Relaxed structures from a DFT study of these cases:
- atomic F on the Rh(111) surface; 1.8 F atoms/nm²
- subsurface interstitial F under the Rh(111) surface; 1.8 F atoms/nm²
- inward diffusion of F at the Rh(111) surface; 1.8 F atoms/nm²
- outward diffusion of F at the Rh(111) surface; 1.8 F atoms/nm²
- the transition state for diffusion of F into the Rh(111) surface; 1.8 F atoms/nm²

They can include metastable forms, forms that only their symmetry keeps from distorting, and reference structures, such as a clean host or a free molecule. Many lattices were held, and may come from another functional. Learned potentials proposed many of the starting structures, and made any amorphous part.

A slab (1 F and 54 Rh atoms), relaxed in rev-vdW-DF2 with the first 18 atoms held:
55
Lattice="8.0755 0 0 -4.0377 6.9936 0 0 0 24.5" pbc="T T F"
Rh 1.346 0.777 5.5
Rh 4.038 0.777 5.5
Rh 6.73 0.777 5.5
Rh 0 3.108 5.5
Rh 2.692 3.108 5.5
Rh 5.384 3.108 5.5
Rh -1.346 5.439 5.5
Rh 1.346 5.439 5.5
Rh 4.038 5.439 5.5
Rh 0 0 7.698
Rh 2.692 0 7.698
Rh 5.384 0 7.698
Rh -1.346 2.331 7.698
Rh 1.346 2.331 7.698
Rh 4.038 2.331 7.698
Rh -2.692 4.662 7.698
Rh 0 4.662 7.698
Rh 2.692 4.662 7.698
Rh 0 1.549 9.877
Rh 2.692 1.554 9.874
Rh 5.384 1.554 9.874
Rh -1.35 3.888 9.877
Rh 1.35 3.888 9.877
Rh 4.038 3.884 9.878
Rh -2.691 6.217 9.878
Rh 0 6.217 9.874
Rh 2.691 6.217 9.878
Rh 1.343 0.782 12.089
Rh 4.038 0.777 12.081
Rh 6.732 0.782 12.089
Rh 0 3.108 12.074
Rh 2.686 3.108 12.089
Rh 5.389 3.108 12.089
Rh -1.343 5.435 12.089
Rh 1.343 5.435 12.089
Rh 4.038 5.44 12.085
Rh 2.695 0.002 14.26
Rh 5.381 0.002 14.26
Rh 1.36 2.323 14.296
Rh 4.038 2.327 14.26
Rh 6.716 2.323 14.296
Rh -2.693 4.663 14.264
Rh 0 4.679 14.296
Rh 2.693 4.663 14.264
Rh -4.038 6.992 14.264
Rh 0 1.55 16.422
Rh 2.653 1.577 16.438
Rh 5.423 1.577 16.438
Rh -1.349 3.887 16.422
Rh 1.35 3.887 16.422
Rh 4.038 3.904 16.415
Rh -2.708 6.207 16.415
Rh 0 6.171 16.438
Rh 2.708 6.207 16.415
F 4.038 0.777 18.02

A slab (1 F and 54 Rh atoms), relaxed in rev-vdW-DF2 with the first 18 atoms held:
55
Lattice="8.0755 0 0 -4.0377 6.9936 0 0 0 24.5" pbc="T T F"
Rh 1.346 0.777 5.5
Rh 4.038 0.777 5.5
Rh 6.73 0.777 5.5
Rh 0 3.108 5.5
Rh 2.692 3.108 5.5
Rh 5.384 3.108 5.5
Rh -1.346 5.439 5.5
Rh 1.346 5.439 5.5
Rh 4.038 5.439 5.5
Rh 0 0 7.698
Rh 2.692 0 7.698
Rh 5.384 0 7.698
Rh -1.346 2.331 7.698
Rh 1.346 2.331 7.698
Rh 4.038 2.331 7.698
Rh -2.692 4.662 7.698
Rh 0 4.662 7.698
Rh 2.692 4.662 7.698
Rh 0 1.557 9.876
Rh 2.692 1.557 9.876
Rh 5.384 1.554 9.874
Rh -1.344 3.884 9.876
Rh 1.346 3.885 9.878
Rh 4.036 3.884 9.876
Rh -2.692 6.217 9.876
Rh 0.002 6.216 9.876
Rh 2.69 6.216 9.876
Rh 1.346 0.774 12.087
Rh 4.037 0.777 12.084
Rh 6.73 0.777 12.084
Rh 0 3.109 12.091
Rh 2.691 3.109 12.091
Rh 5.384 3.109 12.084
Rh -1.348 5.441 12.087
Rh 1.346 5.439 12.091
Rh 4.04 5.441 12.087
Rh -0.001 0 14.264
Rh 2.692 0 14.264
Rh -1.345 2.332 14.264
Rh 1.346 2.345 14.289
Rh 4.036 2.332 14.264
Rh -2.692 4.662 14.264
Rh 0.012 4.655 14.289
Rh 2.68 4.655 14.29
Rh 1.346 6.992 14.264
Rh -0.011 1.538 16.418
Rh 2.702 1.538 16.418
Rh 5.384 1.554 16.42
Rh -1.365 3.884 16.418
Rh 4.057 3.884 16.418
Rh -2.692 6.216 16.418
Rh -0.009 6.234 16.418
Rh 2.7 6.234 16.418
Rh 1.346 3.885 16.484
F 1.343 3.881 18.436

A slab (1 F and 54 Rh atoms), relaxed in rev-vdW-DF2 with the first 18 atoms held:
55
Lattice="8.0755 0 0 -4.0377 6.9936 0 0 0 24.5" pbc="T T F"
Rh 1.346 0.777 5.5
Rh 4.038 0.777 5.5
Rh 6.73 0.777 5.5
Rh 0 3.108 5.5
Rh 2.692 3.108 5.5
Rh 5.384 3.108 5.5
Rh -1.346 5.439 5.5
Rh 1.346 5.439 5.5
Rh 4.038 5.439 5.5
Rh 0 0 7.698
Rh 2.692 0 7.698
Rh 5.384 0 7.698
Rh -1.346 2.331 7.698
Rh 1.346 2.331 7.698
Rh 4.038 2.331 7.698
Rh -2.692 4.662 7.698
Rh 0 4.662 7.698
Rh 2.692 4.662 7.698
Rh 5.392 1.549 9.868
Rh 0.008 1.557 9.868
Rh 2.686 1.552 9.875
Rh -1.342 3.885 9.876
Rh 1.344 3.887 9.881
Rh 4.036 3.891 9.876
Rh -2.687 6.214 9.876
Rh 0.002 6.213 9.876
Rh 2.693 6.208 9.868
Rh 6.705 0.791 11.997
Rh 1.374 0.783 12.067
Rh 4.048 0.788 12.065
Rh 0.004 3.09 12.11
Rh 2.682 3.114 12.115
Rh 5.38 3.094 12.065
Rh -1.348 5.441 12.089
Rh 1.363 5.445 12.11
Rh 4.047 5.412 12.067
F 7.725 0.201 13.959
Rh 2.759 0.01 14.232
Rh 5.409 4.599 14.232
Rh 5.333 0.018 14.292
Rh 1.344 2.34 14.308
Rh 4.019 2.342 14.297
Rh 6.689 2.365 14.292
Rh 0 4.662 14.29
Rh 2.684 4.661 14.308
Rh -3.321 6.58 15.655
Rh 2.581 1.486 16.458
Rh 5.348 1.575 16.45
Rh -1.376 3.928 16.469
Rh 1.362 3.877 16.468
Rh 4.042 4.017 16.458
Rh -0.053 6.221 16.469
Rh -0.104 1.753 16.618
Rh 2.467 6.208 16.618
Rh -2.231 5.95 17.655

A slab (1 F and 54 Rh atoms), relaxed in rev-vdW-DF2 with the first 18 atoms held:
55
Lattice="8.0755 0 0 -4.0377 6.9936 0 0 0 24.5" pbc="T T F"
Rh 1.346 0.777 5.5
Rh 4.038 0.777 5.5
Rh 6.73 0.777 5.5
Rh 0 3.108 5.5
Rh 2.692 3.108 5.5
Rh 5.384 3.108 5.5
Rh -1.346 5.439 5.5
Rh 1.346 5.439 5.5
Rh 4.038 5.439 5.5
Rh 0 0 7.698
Rh 2.692 0 7.698
Rh 5.384 0 7.698
Rh -1.346 2.331 7.698
Rh 1.346 2.331 7.698
Rh 4.038 2.331 7.698
Rh -2.692 4.662 7.698
Rh 0 4.662 7.698
Rh 2.692 4.662 7.698
Rh -1.346 3.831 9.83
Rh -2.739 6.244 9.83
Rh 0.047 6.243 9.83
Rh 0 1.554 9.895
Rh 2.692 1.557 9.904
Rh 5.383 1.554 9.895
Rh 1.348 3.884 9.904
Rh 4.036 3.884 9.904
Rh 2.692 6.216 9.895
Rh -1.346 5.44 11.731
Rh 1.352 0.77 12.141
Rh 4.031 0.771 12.141
Rh -0.003 3.118 12.141
Rh 2.692 3.108 12.134
Rh 5.386 3.118 12.141
Rh 1.337 5.437 12.141
Rh 4.047 5.437 12.141
Rh 6.729 0.777 12.162
F -1.347 5.438 13.681
Rh -1.347 2.337 14.356
Rh 1.353 2.335 14.37
Rh 4.029 2.336 14.37
Rh 2.691 4.652 14.37
Rh -4.033 6.99 14.356
Rh 1.34 6.991 14.356
Rh 2.691 0.241 14.584
Rh 0.209 4.542 14.584
Rh 5.174 4.541 14.584
Rh -0.011 1.548 16.537
Rh 5.394 1.548 16.537
Rh 2.692 6.229 16.537
Rh -1.346 3.876 16.577
Rh -2.701 6.221 16.577
Rh 0.008 6.222 16.577
Rh 2.691 1.602 16.683
Rh 1.388 3.861 16.683
Rh 3.995 3.861 16.683

A slab (1 F and 54 Rh atoms), relaxed in rev-vdW-DF2 with the first 18 atoms held:
55
Lattice="8.0755 0 0 -4.0377 6.9936 0 0 0 24.5" pbc="T T F"
Rh 1.346 0.777 5.5
Rh 4.038 0.777 5.5
Rh 6.73 0.777 5.5
Rh 0 3.108 5.5
Rh 2.692 3.108 5.5
Rh 5.384 3.108 5.5
Rh -1.346 5.439 5.5
Rh 1.346 5.439 5.5
Rh 4.038 5.439 5.5
Rh 0 0 7.698
Rh 2.692 0 7.698
Rh 5.384 0 7.698
Rh -1.346 2.331 7.698
Rh 1.346 2.331 7.698
Rh 4.038 2.331 7.698
Rh -2.692 4.662 7.698
Rh 0 4.662 7.698
Rh 2.692 4.662 7.698
Rh 0 1.539 9.857
Rh 2.699 1.559 9.893
Rh 5.376 1.558 9.892
Rh -1.345 3.886 9.88
Rh 1.345 3.886 9.879
Rh 4.038 3.877 9.893
Rh -2.705 6.224 9.856
Rh 0 6.216 9.88
Rh 2.705 6.224 9.857
Rh 0 2.897 11.993
Rh -1.529 5.546 11.993
Rh 1.529 5.545 11.993
Rh 1.349 0.779 12.138
Rh 4.038 0.768 12.131
Rh 6.727 0.779 12.138
Rh 2.684 3.113 12.131
Rh 5.392 3.113 12.131
Rh 4.038 5.436 12.138
F 0 4.662 12.986
Rh 4.037 2.333 14.314
Rh 0 0 14.37
Rh -1.333 2.348 14.357
Rh 1.332 2.349 14.356
Rh -2.671 4.667 14.356
Rh 2.67 4.667 14.356
Rh -1.339 6.974 14.356
Rh 1.338 6.975 14.357
Rh -0.001 4.663 14.978
Rh 0 1.562 16.522
Rh 2.708 1.565 16.518
Rh 5.366 1.564 16.517
Rh 4.037 3.866 16.518
Rh -2.685 6.213 16.522
Rh 2.684 6.214 16.522
Rh -1.467 3.816 16.765
Rh 1.466 3.816 16.764
Rh 0 6.355 16.766
